Relaxed structures from a DFT study of HfCp(NMe2)3 adsorbed on β-Si3N4(0001) with 6.0 OH and 6.0 NH per nm²

They can include metastable forms and reference structures, such as a clean host or a free molecule. Learned potentials proposed many of the starting structures, and made any amorphous part.

A slab (C11H59HfN63O9Si45), relaxed in r2SCAN+rVV10 with the first 60 atoms held:
188
Lattice="13.1581 0 0 -6.5791 11.3953 0 0 0 32" pbc="T T F"
H 10.907 0.976 5
H 6.859 1.361 5
H 1.971 1.461 5
H 4.328 4.775 5
H 0.28 5.159 5
H 8.55 5.26 5
H -2.251 8.573 5
H 6.859 8.957 5
H 1.971 9.058 5
H 4.546 1.866 5.36
H -0.657 2.727 5.36
H 9.268 3.005 5.359
H -2.033 5.664 5.36
H 5.922 6.525 5.36
H 2.689 6.803 5.359
H 4.546 9.463 5.36
H -0.657 10.323 5.36
H -3.89 10.602 5.359
N 8.772 0 6.197
Si 10.487 0.212 6.197
Si 7.731 1.379 6.197
Si 1.52 2.207 6.197
N -0.203 2.392 6.197
N 4.609 2.426 6.197
N 8.752 2.779 6.197
N 2.193 3.798 6.197
Si 3.908 4.011 6.197
Si 1.152 5.177 6.197
Si 8.099 6.006 6.197
N -1.97 6.225 6.197
N 6.376 6.191 6.197
N 2.173 6.577 6.197
N -4.386 7.597 6.197
Si -2.672 7.809 6.197
Si 7.731 8.975 6.197
Si 1.52 9.804 6.197
N -0.203 9.989 6.197
N 4.609 10.023 6.197
N -4.406 10.375 6.197
N 4.386 0 7.649
N 10.985 1.02 7.649
N 1.97 1.372 7.649
N 6.782 1.406 7.649
Si 5.059 1.591 7.649
Si -1.152 2.42 7.649
Si 9.251 3.586 7.649
N -2.193 3.799 7.649
N 4.406 4.818 7.649
N 0.203 5.205 7.649
N 8.549 5.171 7.649
Si -1.52 5.389 7.649
Si 5.427 6.218 7.649
Si 2.672 7.384 7.649
N 4.386 7.597 7.649
N -2.173 8.617 7.649
N 1.97 8.969 7.649
N 6.782 9.003 7.649
Si 5.059 9.188 7.649
Si -1.152 10.017 7.649
Si -3.908 11.183 7.649
N 8.774 0.009 9.118
Si 10.493 0.202 9.096
Si 7.735 1.392 9.102
Si 1.504 2.207 9.099
N -0.222 2.397 9.1
N 4.614 2.408 9.1
N 8.761 2.793 9.099
N 2.194 3.795 9.126
Si 3.915 3.995 9.102
Si 1.158 5.185 9.099
Si 8.08 6.008 9.096
N -1.969 6.209 9.099
N 6.355 6.191 9.102
N 2.183 6.589 9.099
N 8.766 7.595 9.118
Si -2.67 7.8 9.106
Si 7.739 8.987 9.097
Si 1.516 9.811 9.095
N -0.211 9.994 9.101
N 4.621 10.014 9.096
N -4.397 10.387 9.096
N 10.994 1.002 10.548
N 0.211 5.197 10.544
N 8.516 5.172 10.549
N 2.02 9.006 10.537
N 1.934 1.367 10.552
N 6.793 1.424 10.557
Si 5.071 1.577 10.564
Si -1.168 2.415 10.559
Si 9.239 3.603 10.561
N 4.413 4.789 10.558
Si -1.506 5.394 10.562
Si 5.407 6.201 10.565
Si 2.67 7.405 10.557
N -2.186 8.599 10.551
N 6.801 9.032 10.552
Si 5.08 9.186 10.555
Si -1.155 9.987 10.569
Si -3.905 11.194 10.557
N -2.191 11.387 10.644
N 10.958 3.804 10.665
N 4.393 7.6 10.656
N 2.147 6.531 11.918
N -0.149 9.935 11.947
Si 10.463 0.227 12.007
Si 7.709 1.358 12.032
Si 1.528 2.213 12.016
N -0.18 2.424 11.976
N 4.547 2.437 11.965
N 8.755 2.732 11.969
Si 3.878 4.026 12.03
Si 1.149 5.167 12.012
Si 8.111 6.024 12.003
N -2.013 6.248 11.978
N 6.405 6.217 11.974
Si 7.742 8.957 12.011
Si 1.532 9.808 11.992
N 4.578 10.048 11.969
N -4.378 10.33 11.979
Si -2.66 7.861 12.066
N 8.763 0.006 12.152
N 2.178 3.794 12.171
N 8.771 7.593 12.151
H 4.081 1.807 12.617
H 9.537 2.623 12.614
H -0.469 3.167 12.613
H -2.523 5.616 12.595
H 6.097 6.942 12.621
H 4.082 9.415 12.596
H -3.56 10.151 12.573
H -0.724 9.621 12.742
H 2.585 6.824 12.783
H 1.92 0.379 13.104
H -0.607 5.772 13.11
H 11.842 1.425 13.19
H 5.996 2 13.201
H 8.452 4.213 13.171
H 5.285 5.187 13.214
H 6.001 9.57 13.166
O 10.936 1.087 13.317
O 2.026 1.335 13.302
O 4.386 4.84 13.349
O 0.148 5.179 13.311
O 8.616 5.166 13.311
O -2.205 8.742 13.311
O 2.13 8.946 13.271
O 6.748 8.958 13.317
O 6.757 1.412 13.357
H 2.051 9.411 14.111
H 0.011 8.076 14.688
H -2.584 8.184 14.681
H -0.338 10.744 14.664
H 8.409 7.246 14.99
H -2.837 10.732 14.992
H -2.93 5.81 15.071
C 0.165 8.736 15.53
C -0.022 10.145 15.509
H 2.236 0.047 15.564
H -1.311 6.37 15.551
H -4.667 8.901 15.606
H 3.737 0.983 15.651
N -2.837 7.836 15.68
C -2.375 6.434 15.777
C -4.315 7.883 15.764
C -3.269 11.374 15.775
H 8.507 7.528 16.74
H -2.544 6.053 16.787
C 0.592 8.37 16.825
C 0.274 10.642 16.798
Hf -1.774 9.261 17.016
H 6.801 0.282 17.1
N -3.027 10.825 17.104
H 0.812 7.366 17.157
C 0.64 9.545 17.616
H 1.897 0.332 18.044
C 2.988 0.249 18.149
H 3.394 1.269 18.123
H -3.996 8.824 18.571
H 0.917 9.603 18.658
N -1.946 8.339 18.804
H -3.374 11.217 19.13
H -3.693 7.244 19.313
C -3.335 8.28 19.253
H -0.056 7.659 19.412
C -1.091 7.649 19.744
H -1.399 6.601 19.861
H -3.449 8.731 20.248
H -1.139 8.112 20.74

A slab (C11H59HfN63O9Si45), relaxed in r2SCAN+rVV10 with the first 60 atoms held:
188
Lattice="13.1581 0 0 -6.5791 11.3953 0 0 0 32" pbc="T T F"
H 10.907 0.976 5
H 6.859 1.361 5
H 1.971 1.461 5
H 4.328 4.775 5
H 0.28 5.159 5
H 8.55 5.26 5
H -2.251 8.573 5
H 6.859 8.957 5
H 1.971 9.058 5
H 4.546 1.866 5.36
H -0.657 2.727 5.36
H 9.268 3.005 5.359
H -2.033 5.664 5.36
H 5.922 6.525 5.36
H 2.689 6.803 5.359
H 4.546 9.463 5.36
H -0.657 10.323 5.36
H -3.89 10.602 5.359
N 8.772 0 6.197
Si 10.487 0.212 6.197
Si 7.731 1.379 6.197
Si 1.52 2.207 6.197
N -0.203 2.392 6.197
N 4.609 2.426 6.197
N 8.752 2.779 6.197
N 2.193 3.798 6.197
Si 3.908 4.011 6.197
Si 1.152 5.177 6.197
Si 8.099 6.006 6.197
N -1.97 6.225 6.197
N 6.376 6.191 6.197
N 2.173 6.577 6.197
N -4.386 7.597 6.197
Si -2.672 7.809 6.197
Si 7.731 8.975 6.197
Si 1.52 9.804 6.197
N -0.203 9.989 6.197
N 4.609 10.023 6.197
N -4.406 10.375 6.197
N 4.386 0 7.649
N 10.985 1.02 7.649
N 1.97 1.372 7.649
N 6.782 1.406 7.649
Si 5.059 1.591 7.649
Si -1.152 2.42 7.649
Si 9.251 3.586 7.649
N -2.193 3.799 7.649
N 4.406 4.818 7.649
N 0.203 5.205 7.649
N 8.549 5.171 7.649
Si -1.52 5.389 7.649
Si 5.427 6.218 7.649
Si 2.672 7.384 7.649
N 4.386 7.597 7.649
N -2.173 8.617 7.649
N 1.97 8.969 7.649
N 6.782 9.003 7.649
Si 5.059 9.188 7.649
Si -1.152 10.017 7.649
Si -3.908 11.183 7.649
N 8.772 0 9.123
Si 10.493 0.2 9.097
Si 7.738 1.39 9.096
Si 1.513 2.202 9.129
N -0.215 2.393 9.102
N 4.615 2.408 9.102
N 8.769 2.788 9.097
N 2.194 3.796 9.119
Si 3.912 3.994 9.097
Si 1.162 5.183 9.091
Si 8.083 6.007 9.098
N -1.971 6.208 9.095
N 6.358 6.189 9.099
N 2.184 6.587 9.095
N -4.386 7.597 9.121
Si -2.666 7.798 9.099
Si 7.742 8.988 9.091
Si 1.502 9.806 9.097
N -0.224 9.993 9.103
N 4.607 10.004 9.095
N -4.398 10.393 9.104
N 11.009 0.989 10.548
N 6.799 1.427 10.547
N 4.408 4.791 10.547
N 0.214 5.229 10.533
N 8.521 5.168 10.548
N 1.943 8.97 10.547
N 6.787 8.993 10.524
Si 5.072 9.169 10.545
N 1.945 1.387 10.602
Si 5.072 1.587 10.571
Si -1.149 2.405 10.568
Si 9.255 3.604 10.554
Si -1.505 5.389 10.555
Si 5.41 6.195 10.559
Si 2.66 7.397 10.557
N -2.169 8.592 10.554
Si -1.175 10.005 10.566
Si -3.931 11.208 10.578
N 4.379 0.002 10.666
N -2.185 3.797 10.657
N 4.38 7.587 10.658
N -4.449 10.312 11.934
Si 10.479 0.214 12.009
Si 7.75 1.359 11.998
N -0.178 2.422 11.998
N 4.575 2.455 11.976
N 8.781 2.727 11.957
Si 3.873 4.017 12.011
Si 1.146 5.149 11.992
Si 8.108 6 12.017
N -2.031 6.247 11.957
N 6.403 6.203 11.97
N 2.172 6.529 11.964
Si -2.706 7.831 12.023
Si 7.717 8.94 11.989
Si 1.534 9.811 12.01
N -0.167 10.013 11.968
N 4.557 10.018 11.963
Si 1.539 2.165 12.142
N 2.179 3.794 12.141
N 2.203 11.388 12.144
N 8.755 7.584 12.161
H 9.555 2.629 12.614
H -0.47 3.19 12.603
H -2.494 5.622 12.616
H 2.95 6.423 12.615
H 6.108 6.935 12.617
H 4.033 9.399 12.583
H -0.475 10.721 12.634
H 4.144 1.862 12.688
H -3.97 10.59 12.783
H 5.905 9.5 13.035
H 11.867 1.466 13.098
H -0.596 5.788 13.143
H 6.057 1.975 13.248
H 8.451 4.208 13.22
H 5.251 5.214 13.212
H 1.875 8.025 13.225
O 6.668 8.917 13.245
O 10.983 1.083 13.296
O 6.794 1.345 13.311
O 4.336 4.9 13.312
O 0.13 5.15 13.27
O 8.623 5.16 13.32
O -2.224 8.652 13.348
H -1.313 8.973 13.255
O 2.061 8.976 13.313
H 4.562 0.18 13.544
O 1.972 1.389 13.473
H -5.801 10.973 14.297
C 4.47 0.205 14.64
H 2.21 4.381 14.556
H -0.198 3.257 14.949
H -2.979 10.946 14.859
H -1.257 11.061 15.066
N 4.297 1.528 15.203
H 5.713 3.108 15.238
H -4.306 9.415 15.16
N -5.734 10.978 15.314
H 12.2 0.682 15.491
C 1.865 3.91 15.456
H 5.41 10.318 15.476
H 7.221 8.878 15.559
Hf 2.321 1.444 15.662
C 0.614 3.292 15.657
C -5.201 9.661 15.733
H 6.335 1.542 15.756
C 5.455 2.188 15.779
C 6.049 11.135 15.828
C 2.628 3.751 16.635
H 5.269 2.465 16.821
H 3.635 4.107 16.781
H -4.935 9.709 16.784
H 6.07 11.11 16.916
C 0.603 2.754 16.97
H 4.857 0 17.076
N 2.803 0.346 17.406
H -0.225 2.24 17.433
C 1.842 3.055 17.576
H -2.608 9.973 17.649
C -2.532 11.074 17.723
H 0.917 0.564 18.343
C 1.894 0.109 18.507
H 2.15 2.767 18.567
H -4.856 10.43 18.693
H -2.225 11.291 18.758
H 2.292 0.514 19.453

A slab (C11H59HfN63O9Si45), relaxed in r2SCAN+rVV10 with the first 60 atoms held:
188
Lattice="13.1581 0 0 -6.5791 11.3953 0 0 0 32" pbc="T T F"
H 10.907 0.976 5
H 6.859 1.361 5
H 1.971 1.461 5
H 4.328 4.775 5
H 0.28 5.159 5
H 8.55 5.26 5
H -2.251 8.573 5
H 6.859 8.957 5
H 1.971 9.058 5
H 4.546 1.866 5.36
H -0.657 2.727 5.36
H 9.268 3.005 5.359
H -2.033 5.664 5.36
H 5.922 6.525 5.36
H 2.689 6.803 5.359
H 4.546 9.463 5.36
H -0.657 10.323 5.36
H -3.89 10.602 5.359
N 8.772 0 6.197
Si 10.487 0.212 6.197
Si 7.731 1.379 6.197
Si 1.52 2.207 6.197
N -0.203 2.392 6.197
N 4.609 2.426 6.197
N 8.752 2.779 6.197
N 2.193 3.798 6.197
Si 3.908 4.011 6.197
Si 1.152 5.177 6.197
Si 8.099 6.006 6.197
N -1.97 6.225 6.197
N 6.376 6.191 6.197
N 2.173 6.577 6.197
N -4.386 7.597 6.197
Si -2.672 7.809 6.197
Si 7.731 8.975 6.197
Si 1.52 9.804 6.197
N -0.203 9.989 6.197
N 4.609 10.023 6.197
N -4.406 10.375 6.197
N 4.386 0 7.649
N 10.985 1.02 7.649
N 1.97 1.372 7.649
N 6.782 1.406 7.649
Si 5.059 1.591 7.649
Si -1.152 2.42 7.649
Si 9.251 3.586 7.649
N -2.193 3.799 7.649
N 4.406 4.818 7.649
N 0.203 5.205 7.649
N 8.549 5.171 7.649
Si -1.52 5.389 7.649
Si 5.427 6.218 7.649
Si 2.672 7.384 7.649
N 4.386 7.597 7.649
N -2.173 8.617 7.649
N 1.97 8.969 7.649
N 6.782 9.003 7.649
Si 5.059 9.188 7.649
Si -1.152 10.017 7.649
Si -3.908 11.183 7.649
N 8.771 0 9.123
Si 10.493 0.201 9.098
Si 7.738 1.39 9.097
Si 1.51 2.2 9.134
N -0.218 2.393 9.104
N 4.614 2.407 9.1
N 8.767 2.788 9.098
N 2.194 3.795 9.123
Si 3.911 3.993 9.095
Si 1.162 5.183 9.093
Si 8.084 6.007 9.098
N -1.97 6.208 9.094
N 6.358 6.187 9.098
N 2.186 6.585 9.094
N -4.385 7.597 9.121
Si -2.665 7.797 9.098
Si 7.743 8.989 9.088
Si 1.501 9.806 9.097
N -0.225 9.996 9.103
N 4.607 10.005 9.095
N -4.398 10.396 9.105
N 4.409 4.787 10.547
N 0.216 5.23 10.536
N 8.52 5.168 10.548
N 1.941 8.967 10.545
N 6.79 8.994 10.521
Si 5.074 9.17 10.544
N 11.006 0.989 10.551
N 1.934 1.388 10.614
N 6.798 1.428 10.55
Si 5.072 1.587 10.567
Si -1.153 2.405 10.57
Si 9.251 3.602 10.557
Si -1.505 5.386 10.552
Si 5.411 6.193 10.557
Si 2.664 7.396 10.554
N -2.165 8.592 10.552
Si -1.176 10.008 10.566
Si -3.936 11.212 10.581
N 4.376 0.004 10.671
N -2.19 3.797 10.655
N 4.384 7.587 10.653
N -4.444 10.306 11.935
Si 10.48 0.211 12.013
Si 7.747 1.354 12.004
N -0.191 2.432 12.001
N 4.558 2.445 11.972
N 8.773 2.727 11.962
Si 3.861 4.016 12.008
Si 1.151 5.153 11.998
Si 8.11 6 12.017
N -2.035 6.243 11.954
N 6.405 6.205 11.969
N 2.189 6.523 11.958
Si -2.702 7.831 12.019
Si 7.72 8.936 11.983
Si 1.534 9.808 12.011
N -0.169 10.017 11.97
N 4.559 10.017 11.962
N 2.204 11.384 12.139
Si 1.52 2.164 12.163
N 2.171 3.792 12.165
N 8.76 7.582 12.161
H 4.086 1.817 12.623
H 9.545 2.632 12.622
H -0.495 3.184 12.618
H -2.508 5.619 12.607
H 2.965 6.418 12.611
H 6.114 6.946 12.608
H 4.041 9.397 12.586
H -0.463 10.737 12.629
H -3.949 10.572 12.778
H 5.911 9.493 13.044
H 11.859 1.461 13.123
H -0.622 5.833 13.066
H 8.449 4.215 13.238
H 5.267 5.233 13.153
H 1.881 8.014 13.211
O 6.665 8.893 13.232
H -1.288 8.979 13.218
O 10.977 1.071 13.308
O 6.796 1.311 13.322
H 6.075 1.957 13.302
O 4.358 4.905 13.293
O 0.116 5.218 13.256
O 8.627 5.166 13.322
O -2.197 8.653 13.335
O 2.06 8.966 13.309
O 1.929 1.373 13.491
H 4.621 0.316 14.211
H -5.541 10.917 14.276
H 4.594 3.026 14.563
H -0.4 3.809 14.812
H -3.776 9.589 14.921
C 4.48 0.856 15.135
H 1.38 5.431 15.232
H 7.889 8.676 15.185
H 12.235 0.018 15.334
C 4.477 2.258 15.312
N -5.485 10.787 15.285
H -0.222 2.154 15.403
C -4.699 9.55 15.499
H 5.884 9.658 15.45
C 0.033 3.209 15.615
Hf 2.154 1.5 15.742
N 1.473 3.386 15.702
H 2.952 4.853 15.79
C 6.28 10.628 15.761
C 1.876 4.751 15.931
C 4.25 0.256 16.397
H -4.44 9.44 16.549
H -0.483 3.447 16.555
H -2.376 10.592 16.594
C 4.24 2.518 16.685
H 6.242 10.709 16.842
H 1.626 5.09 16.949
H 4.162 3.492 17.142
C 4.113 1.285 17.351
N 1.242 1.23 17.638
H -5.026 10.545 17.874
H 0.99 3.292 18.037
H 3.912 1.152 18.402
C 1.345 0.044 18.456
C 1.072 2.341 18.555
H -6.159 11.253 19.025
H 2.15 0.128 19.21
H 0.174 2.21 19.18
H 1.924 2.424 19.258
